Relaxed surfaces of ErIr2Al3 (P6/mmm)

Miller indices refer to the conventional cell with roughly a = 10.7 Å, c = 4.1 Å. A slab's termination, or an adsorbate's site, needn't be the most stable one. Unless it was free, the lattice is the bulk crystal's, which may come from another functional.

A (10-10) slab (48 Al, 16 Er and 32 Ir atoms), relaxed in r2SCAN with the first 50 atoms held:
96
Lattice="8.1675 0 0 4.0838 10.7217 0 0 0 33.8506" pbc="T T F"
Ir 4.084 5.361 12.139
Ir 8.168 5.361 12.139
Al 2.042 0 13.659
Al 6.126 0 13.659
Er 4.084 2.68 13.687
Er 8.168 2.68 13.687
Al 2.042 5.361 13.715
Al 6.126 5.361 13.715
Er 4.084 8.041 13.687
Er 8.168 8.041 13.687
Ir 0 0 15.235
Ir 4.084 0 15.235
Al 4.084 5.361 15.521
Al 8.168 5.361 15.521
Ir 2.042 3.855 15.721
Ir 6.126 3.855 15.721
Ir 6.126 6.867 15.721
Ir 10.209 6.867 15.721
Al 2.042 1.365 16.022
Al 6.126 1.365 16.022
Al 6.126 9.357 16.022
Al 10.209 9.357 16.022
Al 4.084 2.928 16.925
Al 8.168 2.928 16.925
Al 4.084 7.793 16.925
Al 8.168 7.793 16.925
Er 0 0 18.33
Er 4.084 0 18.33
Ir 2.042 2.349 18.33
Ir 6.126 2.349 18.33
Er 2.042 5.361 18.33
Er 6.126 5.361 18.33
Ir 6.126 8.373 18.33
Ir 10.209 8.373 18.33
Al 4.084 2.928 19.734
Al 8.168 2.928 19.734
Al 4.084 7.793 19.734
Al 8.168 7.793 19.734
Al 2.042 1.365 20.637
Al 6.126 1.365 20.637
Al 6.126 9.357 20.637
Al 10.209 9.357 20.637
Ir 2.042 3.855 20.938
Ir 6.126 3.855 20.938
Ir 6.126 6.867 20.938
Ir 10.209 6.867 20.938
Al 4.084 5.361 21.138
Al 8.168 5.361 21.138
Ir 0 0 21.425
Ir 4.084 0 21.425
Al 4.084 2.517 7.769
Al 8.168 8.205 7.769
Ir 2.093 3.02 9.069
Ir 6.075 3.02 9.069
Er 8.168 5.318 9.142
Er 4.084 5.404 9.142
Ir 6.176 7.702 9.069
Ir 10.159 7.702 9.069
Er 2.136 0 9.205
Er 6.031 0 9.205
Al 8.168 2.31 10.271
Al 4.084 8.411 10.271
Al 4.084 2.499 10.497
Al 8.168 8.222 10.497
Al 2.002 3.993 11.362
Al 6.165 3.993 11.362
Al 6.086 6.728 11.362
Al 10.249 6.728 11.362
Ir 2.038 1.505 11.641
Ir 6.13 1.505 11.641
Ir 6.122 9.217 11.641
Ir 10.213 9.217 11.641
Al 0 0 11.88
Al 4.084 0 11.909
Er 4.084 2.622 22.878
Er 8.168 8.1 22.878
Al 2.056 0 23.012
Al 6.111 0 23.012
Er 8.168 2.595 23.005
Al 2.042 5.361 22.963
Al 6.126 5.361 22.963
Er 4.084 8.127 23.005
Ir 4.084 5.092 24.694
Ir 8.168 5.63 24.694
Ir 2.048 1.489 25.006
Ir 6.119 1.489 25.006
Ir 6.132 9.233 25.006
Ir 10.203 9.233 25.006
Al 0 0 25.146
Al 4.084 0 25.103
Al 1.781 3.974 25.272
Al 6.386 3.974 25.272
Al 5.865 6.748 25.272
Al 10.47 6.748 25.272
Al 4.084 2.756 25.814
Al 8.168 7.966 25.814

A (10-10) slab (24 Al, 8 Er and 16 Ir atoms), relaxed in r2SCAN with the first 23 atoms held:
48
Lattice="4.0838 0 0 0 10.7217 0 0 0 32.9478" pbc="T T F"
Ir 0 5.361 12.139
Al 2.042 0 13.659
Er 0 2.68 13.687
Al 2.042 5.361 13.715
Er 0 8.041 13.687
Ir 0 0 15.235
Al 0 5.361 15.521
Ir 2.042 3.855 15.721
Ir 2.042 6.867 15.721
Al 2.042 1.365 16.022
Al 2.042 9.357 16.022
Al 0 2.928 16.925
Al 0 7.793 16.925
Er 0 0 18.33
Ir 2.042 2.349 18.33
Er 2.042 5.361 18.33
Ir 2.042 8.373 18.33
Al 0 2.928 19.734
Al 0 7.793 19.734
Al 2.042 1.365 20.637
Al 2.042 9.357 20.637
Ir 2.042 3.855 20.938
Ir 2.042 6.867 20.938
Al 0 2.379 7.817
Al 0 8.343 7.817
Ir 2.042 2.954 8.997
Ir 2.042 7.768 8.997
Er 2.042 0 9.134
Er 0 5.361 9.156
Al 0 2.461 10.537
Al 0 8.26 10.537
Al 2.042 3.999 11.354
Al 2.042 6.723 11.354
Ir 2.042 1.499 11.633
Ir 2.042 9.222 11.633
Al 0 0 11.885
Al 0 5.361 21.14
Ir 0 0 21.391
Al 2.042 5.361 22.915
Al 2.042 0 22.971
Er 0 2.638 23.076
Er 0 8.084 23.076
Ir 0 5.361 24.481
Ir 2.042 1.487 24.885
Ir 2.042 9.235 24.885
Al 0 0 25.007
Al 2.042 3.956 25.228
Al 2.042 6.766 25.228

A (22-41) slab (60 Al, 20 Er and 40 Ir atoms), relaxed in r2SCAN with the first 33 atoms held:
120
Lattice="13.4783 0 0 0.6849 13.4609 0 0 0 26.2073" pbc="T T F"
Ir 11.649 7.473 11.14
Ir 8.055 11.254 11.14
Al 13.478 1.937 11.209
Al 2.62 13.362 11.209
Ir 2.435 2.314 11.845
Al 9.062 2.169 12.122
Al 2.626 8.94 12.122
Er 12.926 12.285 12.122
Ir 9.253 8.794 12.399
Al 11.688 9.171 13.035
Al 9.754 11.207 13.035
Ir 13.518 3.636 13.104
Ir 4.318 13.316 13.104
Er 6.739 0 13.242
Al 11.543 2.036 13.242
Ir 9.214 4.487 13.242
Er 0.342 6.73 13.242
Er 7.082 6.73 13.242
Al 10.451 6.75 13.222
Ir 4.949 8.974 13.242
Al 7.272 10.095 13.222
Al 2.62 11.425 13.242
Al 6.891 3.366 13.263
Al 3.712 6.711 13.263
Ir 9.845 0.145 13.381
Al 4.41 2.254 13.45
Al 2.475 4.289 13.45
Ir 0.645 9.825 13.381
Ir 4.91 4.666 14.086
Er 1.237 1.176 14.363
Al 11.537 4.521 14.363
Al 5.101 11.292 14.363
Ir 11.728 11.146 14.64
Al 11.198 4.285 7.86
Er 7.826 7.438 7.862
Al 4.848 10.966 7.86
Ir 4.307 4.093 8.128
Al 5.404 1.976 8.679
Al 6.733 4.38 8.66
Al 2.248 5.297 8.679
Al 4.717 6.502 8.66
Al 11.072 6.89 8.73
Ir 12.835 8.746 8.75
Al 7.443 10.707 8.73
Ir 9.387 12.374 8.75
Al 12.379 2.034 8.773
Ir 13.46 4.25 8.847
Ir 9.17 5.176 8.817
Ir 5.635 8.896 8.817
Al 2.661 12.26 8.773
Ir 4.928 13.226 8.847
Er 2.206 2.097 8.926
Al 13.612 11.04 8.925
Al 11.717 13.034 8.925
Er 8.967 2.072 8.994
Er 2.525 8.85 8.994
Ir 14.119 13.419 9.56
Al 13.632 6.608 9.815
Al 7.292 13.279 9.815
Er 10.466 9.947 9.868
Ir 6.801 6.464 10.182
Ir 11.033 1.322 10.816
Ir 6.787 2.201 10.842
Ir 2.543 6.667 10.842
Al 9.233 6.811 10.803
Al 7.271 8.875 10.803
Ir 1.881 10.951 10.816
Al 4.454 0.995 11.047
Er 4.574 4.347 10.951
Al 1.22 4.398 11.047
Al 8.02 4.426 11
Al 4.828 7.785 11
Al 13.58 9.127 11.013
Al 9.805 13.099 11.013
Er 11.416 4.437 11.054
Er 5.011 11.176 11.054
Al 11.641 0.091 15.135
Al 0.683 11.621 15.135
Ir 6.093 2.192 15.363
Ir 2.498 5.974 15.363
Al 4.243 0.438 15.459
Er 9.195 2.332 15.464
Al 0.653 4.215 15.459
Al 9.278 5.64 15.45
Al 6.104 8.98 15.45
Er 2.796 9.065 15.464
Er 9.54 9.067 15.535
Al 12.987 9.084 15.466
Al 9.733 12.509 15.466
Ir 11.55 6.821 15.605
Ir 7.399 11.188 15.605
Ir 12.271 2.478 15.686
Ir 3.098 12.129 15.686
Al 6.832 4.533 15.807
Al 4.874 6.593 15.807
Ir 7.314 6.951 16.245
Al 6.73 0.035 16.525
Al 0.377 6.72 16.525
Er 3.634 3.454 16.573
Ir 14.132 13.431 16.962
Er 11.545 4.546 17.443
Er 5.127 11.299 17.443
Ir 8.649 4.366 17.498
Ir 4.8 8.416 17.498
Er 11.935 11.343 17.525
Ir 8.98 0.339 17.633
Al 2.413 0.411 17.564
Al 11.331 1.116 17.593
Al 0.534 2.389 17.564
Ir 0.795 8.951 17.633
Al 1.69 11.259 17.593
Ir 4.783 1.019 17.731
Ir 1.261 4.725 17.731
Al 7.133 2.29 17.764
Al 9.301 6.845 17.842
Al 2.649 7.007 17.764
Al 11.886 8.178 17.764
Al 7.309 8.941 17.842
Al 8.772 11.456 17.764
Ir 9.756 9.272 18.281

A (10-11) slab (36 Al, 12 Er and 24 Ir atoms), relaxed in r2SCAN with the first 27 atoms held:
72
Lattice="10.7217 0 0 5.3609 10.1437 0 0 0 26.4832" pbc="T T F"
Er 5.361 1.644 11.378
Al 5.361 6.742 11.367
Al 10.722 6.69 11.39
Al 2.432 0.359 11.944
Al 8.289 0.359 11.944
Ir 9.216 4.854 12.197
Ir 12.228 4.854 12.197
Al 3.996 4.578 12.318
Al 6.726 4.578 12.318
Al 5.361 9.217 12.509
Ir 10.722 8.955 12.624
Ir 3.012 2.466 13.247
Ir 7.71 2.466 13.247
Er 10.722 2.466 13.247
Er 8.041 7.538 13.247
Er 13.402 7.538 13.247
Ir 5.361 6.121 13.87
Al 10.722 5.859 13.986
Al 3.996 0.354 14.176
Al 6.726 0.354 14.176
Ir 1.506 0.079 14.297
Ir 9.216 0.079 14.297
Al 2.432 4.574 14.551
Al 8.289 4.574 14.551
Er 5.361 3.288 15.116
Al 10.722 8.334 15.128
Al 5.361 8.386 15.105
Al 10.722 5.22 7.906
Er 5.361 0.121 8.053
Al 8.16 8.638 8.316
Al 13.284 8.638 8.316
Ir 9.24 3.297 8.601
Ir 12.203 3.297 8.601
Al 3.966 3.021 8.693
Al 6.756 3.021 8.693
Ir 10.722 7.533 8.792
Al 5.361 7.206 8.89
Er 10.722 0.82 9.348
Ir 3.046 0.824 9.434
Ir 7.676 0.824 9.434
Er 8.116 5.816 9.654
Er 13.327 5.816 9.654
Ir 5.361 4.727 9.875
Al 10.722 4.073 10.377
Ir 6.855 8.593 10.476
Ir 14.588 8.593 10.476
Al 9.368 8.856 10.548
Al 12.076 8.856 10.548
Al 2.358 2.857 10.864
Al 8.363 2.857 10.864
Al 2.317 2.097 15.617
Al 8.405 2.097 15.617
Al 4.012 6.208 15.902
Al 6.71 6.208 15.902
Al 10.722 0.88 16.097
Ir 9.222 6.513 16.123
Ir 12.222 6.513 16.123
Ir 5.361 0.226 16.62
Er 7.966 9.237 16.843
Er 13.478 9.237 16.843
Ir 2.986 4.099 16.967
Ir 7.736 4.099 16.967
Er 10.722 4.072 17.016
Al 10.722 7.928 17.598
Ir 5.361 7.492 17.656
Al 3.957 1.937 17.754
Al 6.765 1.937 17.754
Ir 1.494 1.556 17.892
Ir 9.228 1.556 17.892
Al 7.64 6.347 18.199
Al 13.804 6.347 18.199
Al 5.361 9.774 18.546

A (11-20) slab (24 Al, 8 Er and 16 Ir atoms), relaxed in r2SCAN with the first 20 atoms held:
48
Lattice="4.0838 0 0 0 18.5706 0 0 0 25.8607" pbc="T T F"
Er 0 0 11.495
Ir 0 3.095 11.495
Al 2.042 4.671 11.495
Al 0 6.477 11.495
Er 2.042 9.285 11.495
Al 0 12.094 11.495
Al 2.042 13.9 11.495
Ir 0 15.475 11.495
Al 2.042 2.307 12.86
Al 2.042 16.263 12.86
Ir 2.042 6.677 13.001
Ir 2.042 11.894 13.001
Ir 2.042 0 13.844
Al 0 7.881 13.927
Al 0 10.69 13.927
Er 0 4.643 14.175
Er 0 13.928 14.175
Al 0 1.404 14.423
Al 0 17.166 14.423
Ir 2.042 9.285 14.507
Ir 2.042 2.745 7.842
Ir 2.042 15.826 7.842
Al 0 1.433 8.443
Al 0 17.138 8.443
Ir 2.042 9.285 8.804
Er 0 4.559 8.944
Er 0 14.012 8.944
Al 0 7.865 9.011
Al 0 10.705 9.011
Ir 2.042 0 9.137
Ir 2.042 6.743 9.955
Ir 2.042 11.828 9.955
Al 2.042 2.3 10.156
Al 2.042 16.271 10.156
Ir 2.042 2.526 15.507
Al 2.042 6.975 15.483
Al 2.042 11.596 15.483
Ir 2.042 16.044 15.507
Er 2.042 0 16.662
Er 0 9.285 16.683
Al 0 2.961 16.807
Al 2.042 4.643 16.804
Al 2.042 13.928 16.804
Al 0 15.61 16.807
Ir 0 6.134 16.976
Ir 0 12.437 16.976
Al 2.042 6.926 18.132
Al 2.042 11.645 18.132

A (21-31) slab (48 Al, 16 Er and 32 Ir atoms), relaxed in r2SCAN with the first 38 atoms held:
96
Lattice="11.4731 0 0 -2.1026 13.3133 0 0 0 25.6886" pbc="T T F"
Al 0.17 11.713 10.869
Ir 3.541 0.599 11.049
Al 8.466 3.996 11.136
Al 1.454 4.694 11.115
Al 2.18 7.321 11.152
Ir 2.907 9.787 11.353
Ir 7.237 10.511 11.378
Al 3.727 3.094 11.518
Er 0.727 1.367 11.797
Er 6.463 1.367 11.797
Al 5.915 4.692 11.813
Er 5.412 8.024 11.797
Al 4.909 11.356 11.781
Al 7.097 12.954 12.076
Ir 3.588 5.537 12.216
Ir 7.917 6.261 12.241
Al 8.644 8.728 12.442
Ir 9.385 2.136 12.545
Al 9.371 11.354 12.479
Al 2.359 12.052 12.458
Al 10.654 4.335 12.725
Ir 0.773 6.306 12.963
Er 0.402 9.392 13.128
Ir 0.031 12.478 13.292
Al 3.727 1.135 13.53
Ir 4.995 3.334 13.711
Al 9.919 6.731 13.797
Al 2.907 7.429 13.777
Al 3.634 10.056 13.814
Ir 4.361 12.522 14.015
Ir 8.69 13.246 14.04
Al 5.18 5.829 14.179
Al 8.466 0.778 14.442
Er 2.18 4.102 14.459
Er 7.917 4.102 14.459
Al 7.368 7.427 14.475
Er 6.866 10.759 14.459
Al 10.654 2.376 14.738
Ir 9.425 0.988 7.865
Er 8.994 3.917 8.137
Ir 8.749 7.026 8.223
Al -0.91 8.724 8.229
Al 0.041 1.964 8.455
Ir -0.091 11.243 8.507
Al 7.052 1.314 8.571
Al 0.867 4.745 8.553
Al 2.256 0.341 8.846
Ir 1.329 7.163 8.799
Ir 5.8 7.766 8.845
Al 3.462 8.491 9.123
Al 4.464 2.088 9.152
Er 8.645 11.967 9.204
Er 4.015 5.374 9.298
Al 5.606 10.187 9.413
Er 2.928 12.043 9.397
Ir 2.133 2.819 9.479
Ir 6.467 3.527 9.592
Al 7.183 5.948 9.776
Al 0.982 9.409 9.837
Ir 5.764 12.662 9.802
Al 7.927 8.604 9.851
Al 9.284 1.534 10.153
Ir 10.801 3.638 10.257
Er 10.389 6.668 10.462
Ir -1.428 9.741 10.601
Ir 5.021 8.26 14.924
Al 1.451 0.907 14.993
Ir 9.241 8.979 14.971
Al -1.326 11.485 15.122
Al 5.907 1.465 15.153
Ir -0.671 4.867 15.259
Al 0.804 6.951 15.371
Ir 2.267 9.101 15.725
Er 1.754 12.086 15.663
Ir 3.571 1.888 15.942
Al 5.177 3.9 16.198
Al -0.205 9.318 16.292
Ir 6.425 6.099 16.431
Al 4.391 10.254 16.401
Al 5.148 12.87 16.505
Ir 7.931 1.997 16.595
Ir 0.737 2.565 16.78
Al 6.735 8.592 16.82
Er 10.385 0.113 16.941
Er 9.456 6.771 16.901
Er 3.561 6.874 16.994
Al 9.932 3.377 17.141
Al 8.891 10.283 17.192
Ir 6.566 11.044 17.293
Al 0.692 5.074 17.449
Ir -0.423 11.537 17.498
Al 2.132 0.66 17.598
Al 2.87 3.587 17.559
Al 7.482 4.263 17.581
Ir 0.793 7.505 17.719
Al 1.516 9.981 18.006

A (20-21) slab (48 Al, 16 Er and 32 Ir atoms), relaxed in r2SCAN with the first 38 atoms held:
96
Lattice="10.7217 0 0 5.3609 12.3663 0 0 0 28.1322" pbc="T T F"
Ir 10.722 7.345 11.823
Al 2.432 1.054 11.918
Al 8.289 1.054 11.918
Ir 1.506 3.307 12.656
Ir 9.216 3.307 12.656
Er 5.361 0 12.845
Er 2.68 6.183 12.845
Er 8.041 6.183 12.845
Al 9.357 9.285 12.836
Al 12.087 9.285 12.836
Al 3.996 3.081 12.854
Al 6.726 3.081 12.854
Ir 6.867 9.059 13.035
Ir 14.577 9.059 13.035
Al 7.793 11.312 13.773
Al 13.65 11.312 13.773
Ir 5.361 5.021 13.867
Al 10.722 4.806 14.056
Ir 3.012 1.349 14.378
Ir 7.71 1.349 14.378
Er 10.722 1.349 14.378
Al 10.722 7.51 14.397
Al 5.361 7.553 14.36
Al 5.361 10.257 14.7
Ir 10.722 10.042 14.889
Al 2.432 3.752 14.984
Al 8.289 3.752 14.984
Ir 9.216 6.004 15.722
Ir 12.228 6.004 15.722
Er 5.361 2.697 15.911
Al 3.996 5.778 15.921
Al 6.726 5.778 15.921
Er 8.041 8.88 15.911
Er 13.402 8.88 15.911
Al 9.357 11.983 15.902
Al 12.087 11.983 15.902
Ir 6.867 11.757 16.101
Ir 14.577 11.757 16.101
Al 8.505 5.865 7.77
Al 12.938 5.865 7.77
Al 5.361 11.71 8.159
Er 5.361 8.312 8.429
Ir 8.31 8.378 8.404
Ir 13.134 8.378 8.404
Al 10.722 2.409 8.451
Ir 10.722 4.899 8.654
Al 7.758 10.737 8.818
Al 13.686 10.737 8.818
Al 5.361 4.454 8.9
Ir 1.523 0.714 9.55
Ir 9.199 0.714 9.55
Al 3.989 0.528 9.817
Al 6.733 0.528 9.817
Ir 3.86 6.261 9.783
Ir 6.862 6.261 9.783
Er 2.604 3.528 9.92
Er 8.118 3.528 9.92
Al 9.362 6.671 9.946
Al 12.082 6.671 9.946
Er 10.722 9.614 9.884
Ir 5.361 2.487 10.546
Al 7.684 8.649 10.712
Al 13.759 8.649 10.712
Al 10.722 1.954 11.144
Al 10.722 4.774 11.277
Er 5.361 11.028 11.31
Ir 8.405 11.044 11.278
Ir 13.038 11.044 11.278
Al 5.361 4.907 11.383
Al 5.361 7.54 11.588
Al 2.413 1.685 16.783
Al 8.309 1.685 16.783
Al 10.722 7.52 17.059
Ir 5.361 7.639 17.158
Al 5.361 10.252 17.379
Ir 3.022 4.072 17.546
Ir 7.699 4.072 17.546
Al 10.722 10.264 17.471
Al 10.722 0.647 17.65
Er 10.722 4.043 17.579
Ir 5.361 0.37 17.962
Al 8.287 6.49 18.036
Al 13.156 6.49 18.036
Er 5.361 5.202 18.625
Ir 9.275 8.679 18.698
Ir 12.168 8.679 18.698
Er 7.996 11.582 18.786
Er 13.447 11.582 18.786
Al 3.973 2.237 18.933
Al 6.748 2.237 18.933
Al 3.878 8.611 18.991
Al 6.844 8.611 18.991
Ir 1.514 1.96 19.056
Ir 9.208 1.96 19.056
Ir 5.361 10.437 19.787
Al 10.722 0.481 20.323

A (11-21) slab (48 Al, 16 Er and 32 Ir atoms), relaxed in r2SCAN with the first 36 atoms held:
96
Lattice="11.4731 0 0 -3.5562 10.9081 0 0 0 28.3598" pbc="T T F"
Er 0.727 1.001 11.801
Er 6.463 1.001 11.801
Al 8.466 3.712 11.801
Er -1.051 6.455 11.801
Al 0.905 9.199 11.801
Al 3.727 2.744 11.951
Al 1.454 4.394 11.951
Al 5.915 4.222 12.628
Al 2.18 6.932 12.628
Ir 9.385 1.564 12.714
Ir -1.422 9.408 12.714
Ir 3.588 4.943 13.225
Al 3.727 0.353 13.425
Al -0.82 3.653 13.425
Ir 7.917 5.639 13.425
Er 5.412 7.457 13.425
Ir 2.907 9.275 13.425
Ir 7.237 9.971 13.626
Ir 4.995 2.442 14.137
Ir 0.773 5.506 14.137
Al 8.644 7.982 14.223
Al 4.909 10.692 14.223
Al 10.654 1.262 14.899
Al -2.103 10.52 14.899
Al 5.915 0.294 15.05
Er 2.18 3.004 15.05
Er 7.917 3.004 15.05
Al -1.554 5.715 15.05
Er 0.402 8.458 15.05
Al 5.18 4.747 15.2
Al 2.907 6.396 15.2
Al 7.368 6.224 15.877
Al 3.634 8.935 15.877
Ir 3.588 0.503 15.962
Ir -0.634 3.567 15.962
Ir 5.041 6.946 16.473
Ir 9.454 1.576 7.899
Ir -1.432 9.477 7.899
Er 7.203 9.924 8.617
Al 2.283 0.815 8.674
Al 7.103 1.799 8.714
Al 0.067 2.423 8.674
Al 6.524 6.132 8.667
Al -0.491 7.311 8.714
Al 3.808 8.103 8.667
Er 9.069 4.428 8.822
Er 1.399 9.995 8.822
Al 4.509 2.414 9.423
Al 0.898 5.035 9.423
Ir 8.618 7.36 9.41
Ir 4.327 10.475 9.41
Ir 6.467 3.872 9.943
Ir 1.677 7.348 9.943
Ir 2.144 2.954 9.95
Al 9.36 1.572 10.249
Ir 5.788 7.974 10.203
Al -1.407 9.386 10.249
Er 3.972 5.473 10.339
Ir 3.613 0.488 10.872
Ir -0.656 3.587 10.872
Al 7.239 6.035 11.092
Al 3.494 8.753 11.092
Al 7.892 8.557 11.609
Al 5.69 10.155 11.609
Al 5.049 2.496 16.649
Al 0.808 5.574 16.649
Ir 7.974 0.223 16.765
Ir -2.26 7.65 16.765
Er 6.876 9.475 16.765
Ir 0.759 1.045 16.871
Al 9.908 1.837 17.49
Ir 6.431 4.479 17.487
Ir 2.265 7.503 17.487
Al -1.325 9.989 17.49
Al 2.89 1.758 18.008
Al 0.776 3.293 18.008
Al 7.27 2.14 18.127
Er 9.404 4.888 18.143
Al -0.218 7.575 18.127
Er 1.733 10.456 18.143
Er 3.597 4.957 18.402
Al 6.731 6.807 18.423
Al 4.386 8.51 18.423
Al 8.754 0.122 19.24
Ir 4.996 2.443 19.159
Ir 0.774 5.507 19.159
Al -2.597 8.361 19.24
Ir 6.55 9.025 19.538
Er 0.421 0.58 19.724
Ir 9.135 2.533 19.804
Ir -0.423 9.47 19.804
Al 6.961 3.895 19.915
Al 1.545 7.826 19.915
Ir 2.072 2.855 20.053
Al 3.587 0.891 20.481
Al -0.265 3.686 20.481

A (21-30) slab (36 Al, 12 Er and 24 Ir atoms), relaxed in r2SCAN with the first 28 atoms held:
72
Lattice="4.0838 0 0 0 28.3671 0 0 0 25.8514" pbc="T T F"
Al 2.042 11.126 11.15
Er 0 4.052 11.171
Er 2.042 18.236 11.171
Al 2.042 25.346 11.192
Al 0 15.478 11.702
Ir 2.042 27.798 11.723
Al 0 0.919 12.026
Al 2.042 6.594 12.022
Al 2.042 13.705 12.043
Ir 2.042 21.082 12.157
Ir 0 12.157 12.341
Al 0 26.528 12.557
Ir 2.042 2.277 12.709
Er 0 9.118 12.926
Er 0 23.302 12.926
Ir 2.042 15.959 13.143
Al 0 20.075 13.294
Ir 0 6.079 13.511
Ir 2.042 25.521 13.695
Al 2.042 4.531 13.808
Al 2.042 11.641 13.83
Al 0 17.317 13.825
Al 0 2.758 14.15
Ir 2.042 18.805 14.128
Er 2.042 0 14.68
Al 2.042 7.11 14.702
Er 0 14.184 14.68
Al 2.042 21.257 14.659
Al 2.042 1.125 7.708
Er 2.042 8.322 7.989
Al 0 5.264 8.277
Ir 2.042 17.705 8.514
Al 0 19.147 8.464
Al 2.042 3.611 8.596
Al 2.042 24.936 8.568
Ir 0 2.112 8.71
Ir 2.042 11.058 8.73
Al 0 16.369 9.001
Ir 2.042 5.938 9.446
Ir 2.042 20.32 9.37
Er 0 13.186 9.558
Er 0 27.44 9.568
Al 0 10.035 9.694
Ir 0 24.444 9.856
Ir 2.042 15.393 10.104
Al 2.042 22.762 10.231
Al 2.042 1.531 10.324
Al 0 7.183 10.393
Al 0 20.997 10.63
Ir 2.042 8.685 10.655
Al 0 25.66 15.149
Ir 2.042 9.561 15.222
Al 2.042 16.716 15.512
Al 2.042 23.801 15.54
Al 0 11.009 15.633
Ir 2.042 2.791 15.708
Al 0 8.242 16.176
Ir 0 22.185 16.163
Er 0 5.107 16.291
Ir 2.042 12.39 16.318
Er 0 19.133 16.279
Al 0 1.86 16.842
Ir 2.042 26.077 16.761
Ir 2.042 7.091 17.059
Ir 0 16.161 17.119
Al 2.042 14.671 17.247
Ir 2.042 0.506 17.308
Al 2.042 21.581 17.305
Al 0 27.473 17.361
Al 0 13.06 17.536
Er 0 24.405 17.834
Al 2.042 17.162 18.124

A (0001) slab (36 Al, 12 Er and 24 Ir atoms), relaxed in r2SCAN with the first 24 atoms held:
72
Lattice="10.7217 0 0 -5.3609 9.2853 0 0 0 25.4894" pbc="T T F"
Er 5.361 0 11.724
Al 2.432 1.404 11.724
Al 8.289 1.404 11.724
Al 0 2.809 11.724
Ir 5.361 3.095 11.724
Er -2.68 4.643 11.724
Er 2.68 4.643 11.724
Ir 0 6.19 11.724
Al 5.361 6.477 11.724
Al -2.928 7.881 11.724
Al 2.928 7.881 11.724
Er 0 0 13.766
Ir 3.012 0 13.766
Ir 7.71 0 13.766
Al 3.996 2.307 13.766
Al 6.726 2.307 13.766
Ir -1.506 2.608 13.766
Ir 1.506 2.608 13.766
Al 0 4.614 13.766
Al 5.361 4.671 13.766
Ir -3.855 6.677 13.766
Ir 3.855 6.677 13.766
Al -1.365 6.978 13.766
Al 1.365 6.978 13.766
Al 2.678 1.546 7.611
Al 8.044 1.546 7.611
Al 0 3.092 7.611
Al 5.361 6.194 7.611
Al -2.683 7.739 7.611
Al 2.683 7.739 7.611
Ir 5.361 3.095 7.762
Ir 0 6.19 7.762
Er 5.361 0 7.926
Er -2.68 4.643 7.926
Er 2.68 4.643 7.926
Er 0 0 9.423
Ir 3.003 0 9.643
Ir 7.719 0 9.643
Ir -1.502 2.601 9.643
Ir 1.502 2.601 9.643
Ir -3.859 6.685 9.643
Ir 3.859 6.685 9.643
Al 4.017 2.319 9.727
Al 6.705 2.319 9.727
Al 0 4.639 9.727
Al 5.361 4.647 9.727
Al -1.344 6.966 9.727
Al 1.344 6.966 9.727
Al 2.356 1.36 15.777
Al 8.365 1.36 15.777
Al 0 2.721 15.777
Al 5.361 6.564 15.777
Al -3.004 7.925 15.777
Al 3.004 7.925 15.777
Er 5.361 0 15.871
Ir 5.361 3.095 15.909
Er -2.68 4.643 15.871
Er 2.68 4.643 15.871
Ir 0 6.19 15.909
Er 0 0 17.726
Ir 2.966 0 17.743
Ir 7.756 0 17.743
Ir -1.483 2.568 17.743
Ir 1.483 2.568 17.743
Ir -3.878 6.717 17.743
Ir 3.878 6.717 17.743
Al 3.92 2.263 17.791
Al 6.801 2.263 17.791
Al 0 4.527 17.791
Al 5.361 4.758 17.791
Al -1.441 7.022 17.791
Al 1.441 7.022 17.791
